Relaxed point defects in AsPGa2 (I-42d)

Each is one defect in a periodic cell, named by the atoms that it adds and removes. Nearby atoms may have rearranged, and its site needn't be the most stable one. Unless it was free, the lattice is the bulk crystal's, which may come from another functional.

One interstitial H atom (As12Ga24HP12, charge +1), loosely relaxed in r2SCAN:
49
Lattice="-2.7792 8.3377 5.5533 -8.3377 2.7792 -5.5533 -2.7792 -8.3377 5.5533" pbc="T T T"
As -8.358 -0.03 -2.793
P -5.557 2.759 -2.786
Ga -10.05 4.424 -1.749
Ga -9.72 -1.499 -1.385
Ga -6.903 1.37 -1.444
H -9.174 3.2 -0.532
P -8.33 -2.809 0.001
As -5.564 -0.057 -0.021
As -11.1 -0.01 -0.026
P -2.778 2.757 -0.021
As -5.557 5.512 0.013
P -8.334 8.324 0.002
P -8.169 2.543 0.19
Ga -4.146 1.38 1.324
Ga -9.65 -4.221 1.356
Ga -7.003 -1.438 1.401
Ga -1.442 -1.408 1.353
Ga -9.636 6.946 1.392
Ga -9.669 1.253 1.495
Ga -6.983 4.175 1.452
As -11.075 -2.749 2.71
P -2.841 -0.043 2.704
As -5.54 -2.815 2.779
P -8.311 -0.088 2.834
As -11.099 2.748 2.78
As -5.549 2.743 2.793
P -8.347 5.541 2.782
P -2.778 5.541 2.768
As -5.562 8.316 2.774
Ga -4.166 -6.9 4.147
Ga -6.947 -4.261 4.159
Ga -9.724 -1.36 4.22
Ga -4.184 -1.337 4.177
Ga -12.501 1.294 4.157
Ga -6.941 1.289 4.187
Ga -9.72 4.208 4.176
Ga -4.188 4.249 4.159
Ga -6.938 6.852 4.161
P -5.559 -0.033 5.565
As -8.327 2.755 5.552
As -2.813 2.806 5.576
P -5.569 5.54 5.55
Ga -4.251 -4.149 6.892
Ga -6.89 -1.414 6.949
Ga -4.232 1.335 6.945
Ga -9.786 1.372 6.942
Ga -6.866 4.135 6.943
P -5.539 2.746 8.32
As -5.556 -0.022 11.079

One interstitial H atom (As12Ga24HP12, charge -1), loosely relaxed in r2SCAN:
49
Lattice="-2.7792 8.3377 5.5533 -8.3377 2.7792 -5.5533 -2.7792 -8.3377 5.5533" pbc="T T T"
As -8.352 -0.016 -2.784
P -5.585 2.752 -2.783
As -8.36 5.554 -2.777
Ga -9.729 -1.47 -1.394
Ga -6.975 1.433 -1.371
Ga -9.722 4.063 -1.371
P -8.355 -2.794 0.008
As -5.565 0.009 0.016
As -0.034 0.007 -0.002
P -8.336 2.76 0.024
P -2.804 2.755 -0.012
As -11.102 5.454 0.043
As -5.597 5.529 -0.011
P -8.336 8.289 0.008
Ga -9.687 -4.18 1.393
Ga -7.027 -1.395 1.387
Ga -1.484 -1.405 1.383
Ga -9.682 1.385 1.408
Ga -9.684 6.907 1.381
Ga -4.14 1.423 1.45
Ga -6.996 4.123 1.452
As -5.588 -2.792 2.793
P -8.332 0.003 2.776
P -2.791 -0.002 2.788
As -11.149 2.731 2.829
P -8.351 5.538 2.795
As -5.572 8.306 2.772
As -5.466 2.883 2.886
Ga -6.914 1.364 4.126
Ga -4.193 -6.891 4.156
Ga -6.978 -4.257 4.169
Ga -9.727 -1.327 4.159
Ga -4.181 -1.325 4.171
Ga -12.59 1.227 4.223
Ga -9.747 4.217 4.17
Ga -6.987 6.874 4.179
Ga -3.876 4.521 4.462
H -2.864 5.485 5.39
As -2.774 -2.79 5.535
P -5.584 -0.001 5.54
As -8.356 2.756 5.551
P -5.652 5.585 5.597
Ga -4.239 -4.19 6.892
Ga -6.907 -1.403 6.891
Ga -9.81 1.359 6.94
Ga -4.249 1.331 6.975
Ga -6.922 4.153 6.953
P -5.539 -2.768 8.214
P -5.576 2.766 8.323

One interstitial H atom (As12Ga24HP12, atomic moments summing to 0.5 μB), loosely relaxed in r2SCAN:
49
Lattice="-2.7792 8.3377 5.5533 -8.3377 2.7792 -5.5533 -2.7792 -8.3377 5.5533" pbc="T T T"
As -8.354 -0.022 -2.798
P -5.573 2.758 -2.799
Ga -9.964 4.292 -1.618
Ga -9.73 -1.482 -1.395
Ga -6.907 1.372 -1.432
H -9.009 3.342 -0.543
P -8.347 -2.807 -0.01
As -5.568 -0.066 -0.037
P -2.793 2.762 -0.029
As -5.568 5.504 0.012
P -8.349 8.315 -0.004
P -8.036 2.463 0.284
Ga -4.153 1.375 1.319
Ga -9.679 -4.198 1.368
Ga -7.024 -1.423 1.389
Ga -1.47 -1.4 1.369
Ga -9.654 6.922 1.387
Ga -9.656 1.273 1.467
Ga -6.932 4.127 1.486
As -11.132 -2.745 2.701
P -2.856 -0.009 2.682
As -5.56 -2.804 2.772
P -8.336 -0.091 2.838
As -5.503 2.737 2.836
As -11.107 2.753 2.764
P -8.332 5.527 2.768
P -2.785 5.534 2.769
As -5.572 8.309 2.765
Ga -4.181 -6.901 4.146
Ga -6.961 -4.261 4.149
Ga -4.18 -1.311 4.142
Ga -9.75 -1.385 4.203
Ga -12.509 1.298 4.151
Ga -6.947 1.285 4.177
Ga -9.725 4.215 4.162
Ga -4.175 4.25 4.195
Ga -6.943 6.84 4.166
As -2.774 -2.763 5.509
As -8.337 2.754 5.545
As -2.79 8.314 5.528
P -5.565 -0.034 5.56
As -2.823 2.809 5.559
P -5.577 5.548 5.552
Ga -4.251 -4.145 6.88
Ga -6.891 -1.423 6.941
Ga -9.8 1.368 6.931
Ga -4.24 1.358 6.933
Ga -6.881 4.143 6.94
P -5.558 2.751 8.318
